Relaxed structures: amorphous Si66Ge24Ca10 oxide

A learned potential made each cell by melting and quenching, and DFT then relaxed it at 0 K.

A cell of the glass, with its volume free (Ca4Ge8O66Si23), relaxed in r2SCAN+rVV10:
101
Lattice="11.5741 0 0 0 11.5741 0 0 0 11.5741" pbc="T T T"
O 4.017 2.909 0.093
O 1.639 5.302 0.142
Ge 1.779 7.012 0.298
O 7.947 5.944 0.383
O 0.381 7.949 0.858
O 10.303 1.727 1.027
O 6.329 4.001 1.02
O 2.959 0.118 1.072
Si 5.197 2.86 1.158
O 6.025 1.473 1.344
O 5.479 6.443 1.268
Ca 2.213 3.549 1.421
Si 6.782 5.495 1.39
O 3.061 7.485 1.352
O 7.501 8.913 1.368
Si 4.425 7.302 2.16
O 9.609 7.176 2.317
Ge 11.299 7.594 2.427
Si 9.947 1.054 2.475
O 5.028 8.756 2.468
Si 2.566 0.281 2.575
O 8.354 1.092 2.612
O 1.534 1.617 2.645
O 4.34 3.11 2.588
Si 6.577 9.305 2.566
O 10.585 11.131 2.56
Si 6.764 0.867 2.668
O 6.45 10.892 2.834
O 7.356 5.546 2.927
O 0.64 6.194 3.003
O 1.767 10.627 3.279
Ge 8.899 6.094 3.484
O 4.132 6.456 3.533
O 3.759 0.713 3.616
O 10.554 1.92 3.72
O 10.052 4.762 3.654
O 11.424 8.71 3.746
O 1.008 3.856 3.847
Ge 0.106 10.42 3.757
O 6.132 1.725 3.926
Si 4.549 2.094 3.876
Si 0.006 5.122 4.043
O 7.116 8.576 3.956
Ge 0.671 2.137 4.102
O 3.929 2.891 5.124
Si 4.094 6.671 5.135
O 8.945 6.739 5.09
Si 6.426 8.717 5.398
O 11.311 10.974 5.35
O 1.329 1.479 5.532
O 5.027 7.912 5.525
O 0.04 5.682 5.583
O 2.573 7.026 5.627
O 6.225 10.307 5.629
O 4.514 5.3 5.931
Si 3.72 3.924 6.333
Ge 1.502 5.955 6.472
Si 8.42 6.929 6.584
O 7.334 8.122 6.595
Ge 0.38 0.394 6.706
O 2.188 4.355 6.674
O 5.567 1.096 6.756
O 3.89 10.514 6.769
Si 5.427 11.046 6.786
O 7.748 5.545 7.109
O 11.148 1.863 7.356
O 9.61 7.473 7.563
O 4.188 3.17 7.691
O 9.179 3.456 7.742
O 1.827 0.188 7.766
O 11.04 10.788 7.799
Si 5.446 2.185 7.97
Si 2.809 10.512 7.978
O 6.682 3.201 8.058
Si 7.856 4.301 8.137
O 1.196 6.5 8.114
O 2.036 9.084 8.084
O 6.043 10.589 8.233
Si 9.929 2.176 8.346
O 9.083 0.802 8.653
Si 1.297 7.934 8.945
Si 9.778 8.196 8.997
Si 10.079 11.112 9.015
O 5.197 1.295 9.326
O 11.341 8.272 9.347
O 9.203 9.734 9.269
O 3.657 10.823 9.365
Si 5.29 11.202 9.542
O 7.934 4.906 9.621
O 10.471 2.669 9.826
Ca 0.509 4.455 9.985
O 8.776 7.415 10.028
O 2.145 7.67 10.281
O 10.875 11.537 10.406
Si 8.836 5.839 10.615
O 10.351 5.445 10.681
Ca 3.041 1.116 10.784
Ca 7.429 9.201 10.903
O 5.898 10.722 10.881
Ge 11.131 1.578 11.086
O 1.126 2.333 11.165

A cell of the glass, with its volume free (Ca3Ge9O67Si23), relaxed in r2SCAN+rVV10:
102
Lattice="11.2607 0 0 0 11.2607 0 0 0 11.2607" pbc="T T T"
Si 7.254 5.298 0.064
O 10.125 3.627 0.202
O 2.901 6.721 0.196
O 7.804 9.414 0.231
O 5.009 3.519 0.444
Si 0.32 3.974 0.804
O 6.402 0.651 1.096
Si 9.156 9.762 1.065
Si 7.947 1.125 1.152
O 1.271 9.557 1.267
O 3.919 10.289 1.343
O 1.047 2.719 1.562
O 7.062 5.107 1.629
Ca 2.976 8.274 1.709
O 8.902 11.209 1.743
Ge 4.94 0.228 1.949
Ca 1.826 0.559 1.899
Si 4.372 3.257 1.92
O 3.924 1.699 2.029
O 8.118 2.397 2.126
O 0.294 4.956 2.15
O 3.127 4.215 2.199
O 9.34 8.672 2.238
O 5.494 3.597 3.04
Ge 1.577 4.053 3.012
Si 6.63 4.739 3.124
O 5.122 0.05 3.691
Si 8.332 2.544 3.717
O 9.636 6.506 3.723
Si 9.213 8.1 3.733
O 6.072 6.12 3.762
O 1.653 10.967 3.895
O 7.824 4.079 4.033
O 5.237 8.709 4.008
O 9.883 2.311 4.063
O 2.107 8.293 4.093
O 2.072 5.363 4.208
O 1.331 2.824 4.3
O 7.7 8.151 4.334
O 7.468 1.378 4.415
Si 6.232 7.523 4.54
O 10.218 8.897 4.713
Si 2.028 9.808 4.843
Si 4.987 10.146 4.774
Ge 1.88 6.809 5.04
Ge 11.102 2.784 5.196
Ge 10.099 5.906 5.285
O 3.546 9.971 5.546
O 10.643 4.372 5.765
O 0.247 6.941 5.752
O 6.061 10.585 5.928
Ge 6.805 0.929 5.95
O 5.683 7.239 6.042
O 1.157 9.558 6.24
O 5.646 2.181 6.34
O 8.763 6.307 6.343
O 3.057 6.949 6.347
Ge 10.773 8.867 6.407
O 11.009 1.902 6.673
O 4.765 4.844 6.815
Si 4.522 6.439 6.864
O 9.369 9.784 6.935
O 8.121 0.885 7.08
O 7.526 4.105 7.274
Ge 5.845 3.563 7.378
Si 8.151 5.558 7.653
O 11.059 8.017 7.938
Ca 2.958 9.311 7.922
Si 8.882 10.969 7.907
O 6.909 6.406 8.236
Si 10.798 1.835 8.287
O 4.498 7.078 8.391
O 10.214 0.342 8.581
O 2.756 11.259 8.601
O 9.3 5.612 8.803
O 0.978 2.025 8.971
O 9.711 2.846 8.967
O 5.467 2.985 8.972
O 7.798 10.491 9.016
O 1.748 6.562 9.075
Si 5.853 6.986 9.311
Si 0.587 7.648 9.277
O 8.687 8.116 9.36
Si 2.08 0.999 9.61
O 3.442 4.736 9.636
O 6.124 8.53 9.712
O 1.242 9.046 9.829
Si 7.605 9.177 9.911
Si 9.335 6.765 9.957
Ge 4.219 3.284 10.155
O 3.164 1.926 10.412
Si 9.036 3.018 10.439
Si 2.347 5.703 10.386
O 10.841 7.071 10.404
O 7.728 3.993 10.486
O 5.957 6.003 10.597
O 1.223 0.214 10.807
O 1.185 4.671 10.894
O 8.495 1.569 10.953
Si 0.702 9.946 11.113
O 8.487 6.351 11.248
O 10.331 9.861 11.212

A cell of the glass, with its volume free (Ca3Ge8O65Si23), relaxed in r2SCAN+rVV10:
99
Lattice="11.4058 0 0 0 11.4058 0 0 0 11.4058" pbc="T T T"
O 4.766 3.171 0.087
O 9.547 0.46 0.222
O 1.476 6.567 0.245
O 5.761 5.582 0.415
O 3.499 8.12 0.834
Si 4.37 9.518 0.933
Si 8.873 10.565 0.909
O 3.297 10.703 0.978
O 5.832 0.882 1.136
O 8.39 5.477 1.223
O 1.677 1.209 1.284
O 9.981 9.49 1.32
Ge 5.417 2.527 1.54
O 9.553 3.024 1.477
Si 6.832 5.197 1.625
O 11.013 5.266 1.579
O 6.85 3.532 1.765
Si 0.87 6.29 1.782
Si 9.602 4.631 1.975
Si 2.174 11.235 2.03
O 5.492 9.688 2.138
O 0.911 10.257 2.147
O 8.071 11.077 2.239
O 0.198 7.696 2.336
Ge 6.342 11.194 2.421
Si 11.121 9.219 2.454
O 2.05 5.761 2.675
Ca 3.977 6.676 2.818
O 6.293 5.9 2.959
O 4.614 2.602 3.1
O 9.212 4.442 3.515
O 3.42 8.603 3.547
O 2.913 11.251 3.494
Ca 8.542 2.169 3.551
O 6.301 0.743 3.877
O 10.481 9.571 3.909
Si 5.573 2.142 4.384
Si 3.256 9.899 4.414
O 9.151 0.482 4.65
O 6.756 3.169 4.698
Ca 7.577 5.237 4.696
O 0.292 0.214 5.031
Si 10.245 10.809 4.955
O 4.619 10.211 5.286
O 2.094 9.719 5.545
O 4.681 1.789 5.668
O 2.919 3.671 5.891
O 0.83 5.597 5.861
O 0.168 2.913 6.123
O 9.358 6.027 6.098
Ge 0.623 1.228 6.383
O 0.202 8.155 6.437
O 9.982 10.158 6.457
Si 3.514 2.315 6.606
Ge 1.366 4.111 6.555
Ge 11.025 6.566 6.608
O 6.43 8.674 6.589
Si 5.367 9.948 6.67
O 2.33 1.212 6.763
Si 1.648 8.817 6.774
O 2.728 7.624 7.116
O 6.173 11.283 7.076
Si 8.959 5.767 7.714
O 11.104 0.742 7.786
O 7.692 6.699 7.946
O 4.365 9.487 7.906
Si 10.019 10.927 7.875
O 8.531 4.26 8.039
Si 6.572 7.835 7.989
O 4.003 2.705 8.111
O 1.575 9.745 8.103
O 8.571 0.089 8.223
O 6.993 2.15 8.19
O 5.159 7.063 8.238
Si 7.038 0.54 8.258
O 1.58 4.249 8.31
O 10.43 6.22 8.272
Si 3.807 7.974 8.288
Si 7.664 3.328 9.061
Ge 2.941 3.591 9.21
O 6.969 8.852 9.162
O 10.494 10.03 9.168
Ge 0.783 10.106 9.616
O 6.447 0.017 9.672
O 6.511 4.239 9.717
O 3.101 7.714 9.702
O 3.924 4.903 9.858
O 1.327 0.221 10.215
O 8.631 2.74 10.202
Si 6.597 9.94 10.291
O 2.466 2.555 10.5
Si 5.255 4.508 10.696
O 11.388 2.395 10.91
O 1.218 9.01 10.891
O 5.193 9.536 10.954
Si 1.362 1.56 11.11
Si 2.306 7.822 11.103
Ge 9.755 2.162 11.378
O 7.789 9.87 11.36

A cell of the glass, with its volume free (Ca4Ge8O66Si23), relaxed in r2SCAN+rVV10:
101
Lattice="11.4844 0 0 0 11.4844 0 0 0 11.4844" pbc="T T T"
O 3.705 6.692 0.045
O 8.279 8.54 0.239
O 3.997 9.316 0.311
O 0.586 2.651 0.513
Si 8.03 10.064 0.491
Ca 8.894 6.65 0.736
Si 0.401 7.77 0.781
O 6.45 10.4 0.842
Si 3.475 7.97 1.022
O 1.861 8.185 1.271
O 1.489 0.597 1.82
O 8.871 10.625 1.77
Si 0.436 1.837 1.879
O 10.804 7.522 1.915
O 10.414 1.298 2.017
O 7.718 5.793 2.33
O 4.114 7.718 2.466
Si 9.184 0.445 2.61
O 7.926 1.47 2.81
O 10.01 4.282 2.921
O 0.776 2.91 3.069
O 3.046 9.888 3.225
Ge 2.106 11.32 3.258
Ge 8.405 4.829 3.507
Si 11.254 3.88 3.875
Ge 3.117 8.143 3.888
O 3.086 1.095 3.969
O 5.621 1.664 4.122
Si 7.184 2.02 4.135
O 2.775 6.379 4.12
Ca 10.77 7.356 4.1
O 9.509 11.374 4.088
O 0.64 11.121 4.229
O 7.449 3.603 4.301
O 0.455 5.269 4.474
O 1.28 8.392 4.557
O 9.128 5.815 4.84
Si 4.377 0.987 4.904
O 10.68 3.033 5.12
Si 1.952 5.55 5.186
O 4.127 8.365 5.318
O 2.558 4.068 5.375
Ge 0.929 9.887 5.435
O 7.77 1.272 5.496
Si 9.022 0.208 5.578
O 4.796 11.065 5.573
O 4.119 1.924 6.242
O 8.452 10.337 6.214
O 9.515 7.794 6.263
O 2.319 10.531 6.328
O 10.326 0.748 6.367
Si 11.089 2.164 6.405
Si 8.835 6.314 6.35
Ge 3.897 9.636 6.479
O 1.203 1.913 6.577
Ge 2.678 2.844 6.592
O 7.266 6.093 6.648
O 1.758 6.276 6.638
O 11.227 9.612 6.667
Ge 9.378 9.311 7.295
Ca 6.104 0.566 7.421
O 9.65 5.474 7.485
O 5.322 9.764 7.573
O 10.489 2.936 7.664
O 5.676 4.316 7.792
O 2.833 8.549 7.769
Si 6.506 5.699 8.031
Si 2.08 7.14 7.977
O 3.081 3.633 8.093
O 7.969 8.537 8.196
O 7.973 0.558 8.383
O 5.611 6.983 8.449
Ge 6.267 8.625 8.541
Ca 1.163 10.29 8.516
O 0.594 7.575 8.629
O 10.006 10.279 8.705
Si 4.568 3.623 8.769
O 2.858 0.175 8.853
Si 9.243 5.329 9.043
O 4.876 2.037 9.059
O 2.73 6.229 9.127
O 7.634 5.407 9.187
Si 10.65 2.734 9.25
Si 9.092 0.051 9.373
O 0.739 2.965 9.524
O 10.2 1.254 9.707
O 9.782 4.013 9.816
O 9.836 6.657 9.806
Si 3.76 1.006 9.85
Si 11.301 7.336 10.019
O 4.545 4.593 10.067
O 5.964 9.239 10.106
Si 3.283 5.548 10.49
O 4.755 0.087 10.723
O 2.895 2.005 10.8
O 8.498 11.053 10.774
Si 1.653 3.031 10.859
O 11.364 8.711 10.942
O 2.223 4.51 11.12
O 0.473 6.445 11.233
Si 5.278 10.14 11.255

A cell of the glass, with its volume free (Ca3Ge9O67Si23), relaxed in r2SCAN+rVV10:
102
Lattice="11.1385 0 0 0 11.1385 0 0 0 11.1385" pbc="T T T"
O 10.715 5.366 0.018
Ca 10.683 7.82 0.132
O 7.222 9.557 0.073
Ge 6.586 0.009 0.251
O 7.755 1.272 0.297
O 6.533 5.7 0.606
O 0.991 9.892 0.611
O 8.706 7.527 0.973
O 9.639 2.842 1.15
Si 7.606 8.603 1.355
O 5.632 0.041 1.702
O 1.197 2.489 1.737
Ca 9.164 5.353 1.771
O 6.226 7.891 1.918
O 10.669 0.518 2.032
Si 10.78 2.144 2.081
Si 6.266 6.253 2.147
Si 0.507 10.356 2.1
O 3.724 1.76 2.346
O 4.826 5.612 2.528
O 2.506 6.856 2.497
O 10.862 9.022 2.518
O 8.143 9.688 2.492
Si 5.086 1.022 2.834
Si 2.418 2.583 2.818
O 10.698 6.409 2.939
O 2.733 4.129 3.058
Si 3.369 5.59 3.145
O 7.423 5.733 3.058
O 1.754 10.683 3.113
O 6.169 2.188 3.158
O 10.544 2.739 3.574
Si 10.818 7.795 3.647
Si 2.57 7.6 3.983
O 3.648 8.8 3.962
O 4.886 0.094 4.157
O 1.933 1.894 4.226
Ge 8.267 9.316 4.187
O 8.278 3.53 4.383
Si 1.624 0.331 4.541
O 1.103 8.05 4.478
Ge 6.697 2.898 4.637
O 9.545 8.205 4.618
O 6.635 8.82 4.573
Ge 5.051 9.551 4.633
O 3.245 6.246 4.675
Si 9.738 3.146 4.904
O 0.116 11.125 4.989
O 8.667 10.752 5.136
O 5.458 4.015 5.166
O 10.318 4.422 5.691
O 2.541 -0.001 5.85
O 7.118 1.69 5.844
Si 9.936 0.249 5.87
O 9.866 1.905 5.997
O 4.827 9.48 6.355
O 4.61 1.621 6.681
Ge 5.513 4.721 6.757
O 0.44 6.369 6.785
O 6.028 6.372 6.753
Si 10.232 5.46 6.921
Si 3.2 0.893 7.016
O 8.844 6.285 7.054
Ge 6.238 1.206 7.241
O 7.293 8.422 7.319
O 2.195 2.164 7.421
O 10.193 10.987 7.432
O 7.013 4.096 7.542
O 3.917 4.526 7.502
O 0.571 8.866 7.517
Si 5.951 9.314 7.517
Si 7.396 6.832 7.571
O 6.639 10.753 7.715
Si 1.171 7.407 7.806
O 2.805 7.47 7.872
Ca 11.045 2.094 8.199
O 10.432 4.53 8.28
O 3.509 0.074 8.38
Ge 3.021 3.405 8.48
Si 10.85 9.869 8.493
O 5.056 8.763 8.748
O 6.643 1.953 8.758
Si 6.911 3.506 9.084
O 7.183 6.526 9.159
Si 3.705 7.981 9.153
O 0.894 10.793 9.227
O 0.758 6.819 9.292
O 1.64 4 9.364
O 3.882 2.398 9.608
O 10.014 9.104 9.562
O 5.633 4.307 9.68
Ge 0.295 5.138 9.658
Si 3.946 0.792 9.802
O 10.028 1.681 9.959
O 4.274 6.717 10.032
O 2.701 8.92 10.043
O 8.145 3.543 10.137
O 5.373 0.228 10.176
Ge 5.865 5.975 10.194
Si 1.858 10.26 10.429
O 2.827 0.331 10.87
Si 8.911 2.269 10.888

A cell of the glass, with its volume free (Ca4Ge8O66Si23), relaxed in r2SCAN+rVV10:
101
Lattice="11.4377 0 0 0 11.4377 0 0 0 11.4377" pbc="T T T"
O 4.306 6.992 0.067
Si 1.052 6.239 0.345
O 4.264 4.381 0.588
Si 10.453 8.234 0.999
Si 3.87 5.853 1.135
O 10.303 3.447 1.297
O 7.206 5.902 1.291
O 11.395 6.967 1.307
O 11.378 9.551 1.257
O 2.267 5.832 1.358
O 7.608 10.507 1.441
O 6.435 8.271 1.824
O 9.109 8.334 1.879
O 1.37 3.004 2.141
O 2.266 10.181 2.156
Si 7.736 9.136 2.282
O 4.776 6.17 2.431
Si 6.293 6.74 2.367
Si 11.25 3.389 2.574
Si 0.711 9.906 2.634
O 4.425 0.158 3.042
O 0.054 11.261 3.176
O 4.275 2.743 3.267
Si 3.397 10.412 3.282
Ge 2.586 3.119 3.44
O 11.277 4.767 3.41
O 10.675 2.299 3.64
O 0.568 8.752 3.756
O 6.583 1.37 3.927
O 6.844 6.758 3.877
O 4.024 8.985 3.856
O 7.748 9.229 3.905
Si 4.934 1.412 4.001
O 2.369 4.709 4.15
Ge 0.333 1.123 4.266
O 1.977 1.739 4.401
Si 0.826 5.05 4.664
O 2.545 10.627 4.725
Si 7.513 7.893 4.87
O 0.487 6.523 5.123
O 9.032 0.72 5.345
Si 0.607 8.095 5.254
Si 3.278 9.235 5.31
Ge 7.291 0.923 5.46
O 4.586 1.292 5.557
O 8.649 7.25 5.718
O 2.131 8.285 5.85
O 0.642 4.04 5.917
O 0.208 0.615 5.962
O 6.37 8.32 6.041
O 10.955 8.747 6.229
O 6.703 10.916 6.219
O 4.254 9.771 6.441
O 7.187 2.331 6.547
Ge 10.073 0.514 6.736
Ca 2.59 0.624 6.666
Si 5.855 9.67 6.785
O 2.751 2.766 7.077
Si 1.645 3.899 7.217
O 5.455 5.014 7.213
Ca 4.981 2.613 7.416
Ca 7.507 6.437 7.433
O 8.797 4.696 7.517
O 2.41 5.32 7.48
O 9.644 10.558 7.61
O 9.847 2.03 7.745
Ge 8.313 3.12 7.683
Si 10.506 9.139 7.756
Ge 4.052 5.424 8.116
O 0.582 3.588 8.407
O 9.26 8.219 8.418
O 5.833 9.576 8.393
O 3.376 0.04 8.715
O 0.325 9.289 8.676
O 4.084 7.051 8.755
O 5.83 0.804 8.891
O 0.426 0.924 8.851
Si 11.164 2.329 8.898
O 7.51 2.784 9.186
O 4.131 4.108 9.383
Ge 4.785 10.671 9.39
Ca 1.505 10.654 9.816
Si 6.671 1.65 9.978
Si 8.778 8.301 9.974
O 3.449 9.405 10.12
O 10.379 2.848 10.21
O 7.756 7.049 10.214
Ge 3.357 7.694 10.209
O 8.054 9.66 10.406
O 6.356 4.963 10.452
O 1.696 7.185 10.619
Si 5.086 3.981 10.699
O 7.666 0.766 10.892
O 5.616 2.474 10.909
O 10.095 8.127 10.879
O 9.002 4.947 11.05
O 5.61 10.584 11.001
O 0.267 4.98 11.123
Si 10.349 4.088 11.25
Si 7.588 5.713 11.163
Si 7.198 10.703 11.309
